Relaxed crystal structures

CuCo3Se4 (I-42m), relaxed in r2SCAN:
{"group": "I-42m", "cell": {"a": 5.464, "c": 11.021}, "sites": [["Cu", "2a", 0, 0, 0], ["Co", "2b", 0, 0, 0.5], ["Co", "4d", 0, 0.5, 0.25], ["Se", "8i", 0.2516, 0.2516, 0.1261]]}

Co5Se4 (R3m), relaxed in r2SCAN:
{"group": "R3m", "cell": {"a": 7.877, "c": 19.233}, "sites": [["Co", "3a", 0, 0, 0], ["Co", "3a", 0, 0, 0.1258], ["Co", "3a", 0, 0, 0.3767], ["Co", "3a", 0, 0, 0.6308], ["Co", "9b", 0.1678, 0.8322, 0.4612], ["Co", "9b", 0.1688, 0.8312, 0.9595], ["Se", "3a", 0, 0, 0.2493], ["Se", "3a", 0, 0, 0.7549], ["Se", "9b", 0.1651, 0.8349, 0.0871], ["Se", "9b", 0.1662, 0.8338, 0.5868]]}

Co5Se4 (P4mm), relaxed in r2SCAN:
{"group": "P4mm", "cell": {"a": 5.274, "c": 5.768}, "sites": [["Co", "4d", 0.2433, 0.2433, 0], ["Co", "1a", 0, 0, 0.3012], ["Se", "2c", 0.5, 0, 0.2713], ["Se", "1a", 0, 0, 0.7271], ["Se", "1b", 0.5, 0.5, 0.7491]]}

LiCo2Se2 (P-4m2), relaxed in r2SCAN:
{"group": "P-4m2", "cell": {"a": 3.772, "c": 6.563}, "sites": [["Li", "1d", 0, 0, 0.5], ["Co", "1a", 0, 0, 0], ["Co", "1b", 0.5, 0.5, 0], ["Se", "2g", 0, 0.5, 0.2373]]}

KCo3Se3 (Immm), relaxed in r2SCAN:
{"group": "Immm", "cell": {"a": 11.051, "b": 3.775, "c": 14.834}, "sites": [["K", "4e", 0.3101, 0, 0], ["Co", "4j", 0.5, 0, 0.2437], ["Co", "8m", 0.1672, 0, 0.2516], ["Se", "4i", 0, 0, 0.3607], ["Se", "8m", 0.3393, 0, 0.3535]]}

NaCo2Se2 (P-3m1), relaxed in r2SCAN:
{"group": "P-3m1", "cell": {"a": 3.988, "c": 7.052}, "sites": [["Na", "1a", 0, 0, 0], ["Co", "2d", "1/3", "2/3", 0.6113], ["Se", "2d", "1/3", "2/3", 0.2676]]}

Co3VSe4 (P-43m), relaxed in r2SCAN:
{"group": "P-43m", "cell": {"a": 5.573}, "sites": [["V", "1a", 0, 0, 0], ["Co", "3c", 0, 0.5, 0.5], ["Se", "4e", 0.252, 0.252, 0.252]]}

Co3VSe4 (R3m), relaxed in r2SCAN:
{"group": "R3m", "cell": {"a": 7.935, "c": 9.181}, "sites": [["Co", "9b", 0.1634, 0.8366, 0], ["V", "3a", 0, 0, 0.185], ["Se", "3a", 0, 0, 0.9227], ["Se", "9b", 0.1652, 0.8348, 0.2604]]}

Co3TiSe4 (P-4), relaxed in r2SCAN:
{"group": "P-4", "cell": {"a": 5.588, "c": 5.566}, "sites": [["Co", "1a", 0, 0, 0], ["Co", "2g", 0, 0.5, 0.4649], ["Ti", "1b", 0, 0, 0.5], ["Se", "4h", 0.2412, 0.2638, 0.7517]]}

Co3TaSe4 (P-43m), relaxed in r2SCANh:
{"group": "P-43m", "cell": {"a": 5.665}, "sites": [["Ta", "1a", 0, 0, 0], ["Co", "3d", 0.5, 0, 0], ["Se", "4e", 0.2504, 0.2504, 0.2504]]}
